Relaxed crystal structures

ScMoF6 (Fm-3m), relaxed in r2SCAN+U:
{"group": "Fm-3m", "cell": {"a": 8.139}, "sites": [["Sc", "4a", 0, 0, 0], ["Mo", "4b", 0.5, 0.5, 0.5], ["F", "24e", 0.2471, 0, 0]]}

Rb2NaMoF6 (Fm-3m), relaxed in r2SCAN+U:
{"group": "Fm-3m", "cell": {"a": 8.616}, "sites": [["Rb", "8c", 0.25, 0.25, 0.25], ["Na", "4b", 0.5, 0.5, 0.5], ["Mo", "4a", 0, 0, 0], ["F", "24e", 0.2394, 0, 0]]}

Rb2LiMoF6 (Fm-3m), relaxed in r2SCAN+U:
{"group": "Fm-3m", "cell": {"a": 8.342}, "sites": [["Rb", "8c", 0.25, 0.25, 0.25], ["Li", "4b", 0.5, 0.5, 0.5], ["Mo", "4a", 0, 0, 0], ["F", "24e", 0.2482, 0, 0]]}

LiTl2MoF6 (Fm-3m), relaxed in r2SCAN+U:
{"group": "Fm-3m", "cell": {"a": 8.361}, "sites": [["Tl", "8c", 0.25, 0.25, 0.25], ["Li", "4b", 0.5, 0.5, 0.5], ["Mo", "4a", 0, 0, 0], ["F", "24e", 0.2482, 0, 0]]}

YMoF6 (Fm-3m), relaxed in r2SCAN+U:
{"group": "Fm-3m", "cell": {"a": 8.461}, "sites": [["Y", "4a", 0, 0, 0], ["Mo", "4b", 0.5, 0.5, 0.5], ["F", "24e", 0.2564, 0, 0]]}

CaMoF6 (P-1), relaxed in r2SCAN+U:
{"group": "P-1", "cell": {"a": 5.878, "b": 5.925, "c": 5.908, "alpha": 58.05, "beta": 57.75, "gamma": 58.21}, "sites": [["Mo", "1a", 0, 0, 0], ["Ca", "1h", 0.5, 0.5, 0.5], ["F", "2i", 0.7582, 0.1538, 0.3073], ["F", "2i", 0.3062, 0.7841, 0.153], ["F", "2i", 0.1478, 0.3244, 0.7642]]}

K2MoF6 (C2/m), relaxed in r2SCAN+U:
{"group": "C2/m", "cell": {"a": 10.599, "b": 5.702, "c": 6.306, "beta": 117.04}, "sites": [["K", "4i", 0.2586, 0, 0.7489], ["Mo", "2a", 0, 0, 0], ["F", "4i", 0.187, 0, 0.2975], ["F", "8j", 0.0731, 0.2391, 0.8663]]}

Rb2MoF6 (I4/mmm), relaxed in r2SCAN+U:
{"group": "I4/mmm", "cell": {"a": 5.981, "c": 9.125}, "sites": [["Rb", "4d", 0, 0.5, 0.25], ["Mo", "2a", 0, 0, 0], ["F", "4e", 0, 0, 0.2205], ["F", "8h", 0.2292, 0.2292, 0]]}

CaMoF6 (P21/c), relaxed in r2SCAN+U:
{"group": "P2_1/n", "cell": {"a": 5.724, "b": 5.938, "c": 8.255, "beta": 90.25}, "sites": [["Mo", "2a", 0, 0, 0], ["Ca", "2d", 0, 0, 0.5], ["F", "4e", 0.0722, 0.0151, 0.2301], ["F", "4e", 0.1966, 0.2745, 0.9617], ["F", "4e", 0.7294, 0.1918, 0.0334]]}

CaMoF6 (P42/mcm), relaxed in r2SCAN+U:
{"group": "P4_2/mcm", "cell": {"a": 5.008, "c": 8.491}, "sites": [["Mo", "2a", 0, 0, 0], ["Ca", "2d", 0.5, 0.5, 0.25], ["F", "4i", 0.2772, 0.2772, 0], ["F", "8o", 0.2099, 0.2099, 0.3477]]}

Rb2MoF6 (I4/m), relaxed in r2SCAN+U:
{"group": "I4/m", "cell": {"a": 5.977, "c": 9.439}, "sites": [["Rb", "4d", 0, 0.5, 0.25], ["Mo", "2a", 0, 0, 0], ["F", "4e", 0, 0, 0.2137], ["F", "8h", 0.1756, 0.2728, 0]]}

Rb2MoF6 (P-3m1), relaxed in r2SCAN+U:
{"group": "P-3m1", "cell": {"a": 5.995, "c": 4.806}, "sites": [["Mo", "1a", 0, 0, 0], ["Rb", "2d", "1/3", "2/3", 0.703], ["F", "6i", 0.157, 0.843, 0.2296]]}

Rb2MoF6 (Cmc21), relaxed in r2SCAN+U:
{"group": "Cmc2_1", "cell": {"a": 5.987, "b": 10.78, "c": 9.633}, "sites": [["Rb", "4a", 0, 0.0013, 0], ["Rb", "4a", 0, 0.3442, 0.2287], ["Mo", "4a", 0, 0.3272, 0.8402], ["F", "4a", 0, 0.1645, 0.7363], ["F", "4a", 0, 0.4814, 0.9576], ["F", "8b", 0.2249, 0.2563, 0.962], ["F", "8b", 0.2392, 0.3996, 0.7307]]}
